Relaxed point defects in MnNi5O6 (P-3m1)

Each is one defect in a periodic cell, named by the atoms that it adds and removes. Nearby atoms may have rearranged, and its site needn't be the most stable one. Unless it was free, the lattice is the bulk crystal's, which may come from another functional.

One Ni vacancy (Mn12Ni59O72), relaxed in r2SCAN+U:
143
Lattice="0 -10.3308 -0.0077 8.9812 5.1654 0.0038 17.9624 10.3416 14.6202" pbc="T T T"
Mn 5.964 -5.179 0.009
Mn 3.013 -0.02 0.013
Mn 8.978 0.023 0.013
O 4.623 -5.966 1.21
O 5.999 -3.531 1.242
O 7.576 -0.82 1.242
O 8.992 1.591 1.216
O 3.013 -8.592 1.338
O 3.003 -3.446 1.318
O 8.984 -3.442 1.313
O 4.526 -0.877 1.326
O 10.509 -0.869 1.321
O 6 1.72 1.323
O 7.51 4.292 1.324
O 10.469 4.288 1.341
Ni 4.504 -4.303 2.511
Ni 7.506 -4.319 2.5
Ni 6 -1.731 2.51
Ni 9.004 -1.731 2.502
Ni 11.972 -1.737 2.526
Ni 10.5 0.843 2.515
Ni 4.502 0.859 2.519
Ni 7.49 0.851 2.516
Ni 6.012 3.436 2.518
Ni 11.982 3.437 2.52
Ni 8.992 3.452 2.526
Ni 10.485 6.024 2.513
O 6 -5.168 3.698
O 7.482 -2.58 3.677
O 10.487 -2.585 3.71
O 13.481 -2.573 3.696
O 6.004 -0.016 3.695
O 8.992 -0.007 3.701
O 11.996 -0.009 3.696
O 7.504 2.572 3.699
O 10.475 2.572 3.698
O 13.493 2.579 3.697
O 8.989 5.161 3.716
O 11.983 5.161 3.715
Ni 8.986 -3.444 4.912
Ni 7.493 -0.865 4.913
Ni 10.483 -0.864 4.917
Ni 13.482 -0.86 4.915
Ni 8.988 1.716 4.917
Ni 11.982 1.72 4.914
Ni 14.979 1.72 4.915
Ni 7.492 4.305 4.921
Ni 10.483 4.305 4.921
Ni 13.478 4.303 4.918
Ni 11.98 6.885 4.923
Ni 14.976 6.886 4.918
O 8.983 -1.725 6.098
O 11.978 -1.72 6.1
O 10.485 0.864 6.097
O 13.474 0.866 6.098
O 16.473 0.867 6.1
O 8.985 3.446 6.105
O 11.979 3.442 6.099
O 14.973 3.445 6.102
O 10.477 6.031 6.108
O 13.479 6.03 6.1
O 16.466 6.028 6.102
O 14.974 8.608 6.104
Ni 10.476 -2.579 7.322
Ni 11.974 0.005 7.311
Ni 14.976 0.01 7.315
Ni 17.962 0.007 7.325
Ni 10.478 2.588 7.313
Ni 13.473 2.587 7.312
Ni 16.467 2.587 7.325
Ni 11.968 5.174 7.32
Ni 14.97 5.169 7.314
Ni 17.962 5.162 7.319
Ni 13.471 7.753 7.316
Ni 16.465 7.754 7.316
O 16.454 -0.852 8.494
O 10.47 -0.845 8.492
O 13.476 -0.847 8.499
O 11.972 1.73 8.504
O 14.964 1.724 8.498
O 17.958 1.73 8.511
O 10.482 4.312 8.5
O 13.462 4.317 8.5
O 16.467 4.318 8.5
O 11.975 6.891 8.5
O 14.965 6.896 8.507
O 17.958 6.886 8.504
Ni 11.978 -1.704 9.693
Ni 14.969 -1.704 9.701
Ni 13.473 0.877 9.702
Ni 11.959 3.459 9.706
Ni 14.956 3.46 9.698
Ni 13.456 6.044 9.708
Ni 16.459 6.028 9.706
Ni 19.45 6.027 9.708
Ni 17.956 8.608 9.701
Ni 16.495 0.896 9.766
Ni 19.414 0.895 9.767
Ni 17.954 3.408 9.769
O 19.542 2.659 10.849
O 13.485 -2.562 10.913
O 14.959 0.017 10.915
O 13.449 2.594 10.906
O 16.365 2.65 10.867
O 14.954 5.196 10.909
O 17.951 5.179 10.919
O 20.944 5.198 10.921
O 19.458 7.738 10.923
O 16.439 7.755 10.923
O 17.945 10.235 10.855
O 20.948 10.345 10.909
Ni 16.482 -0.811 12.078
Ni 14.987 1.74 12.087
Ni 20.891 1.738 12.089
Ni 16.464 4.295 12.087
Ni 19.432 4.278 12.087
Ni 22.434 4.327 12.096
Ni 14.954 6.901 12.088
Ni 17.943 6.905 12.098
Ni 20.95 6.908 12.085
Ni 19.422 9.534 12.092
Ni 22.441 9.486 12.092
O 20.945 3.461 13.3
O 22.422 6.034 13.308
O 16.451 6.056 13.308
O 17.947 8.624 13.302
O 20.953 8.603 13.291
O 23.95 8.616 13.302
O 22.464 11.207 13.294
O 23.922 3.555 13.389
O 19.348 6 13.396
O 19.54 11.155 13.396
O 17.952 3.698 13.492
O 25.222 5.915 13.494
Mn 17.984 0.049 14.537
Mn 19.445 2.548 14.545
Mn 20.938 5.171 14.603
Mn 25.475 7.74 14.551
Mn 19.471 7.796 14.603
Mn 22.449 7.758 14.594
Mn 23.948 10.345 14.593
Mn 22.428 12.887 14.608
Mn 25.439 12.941 14.608
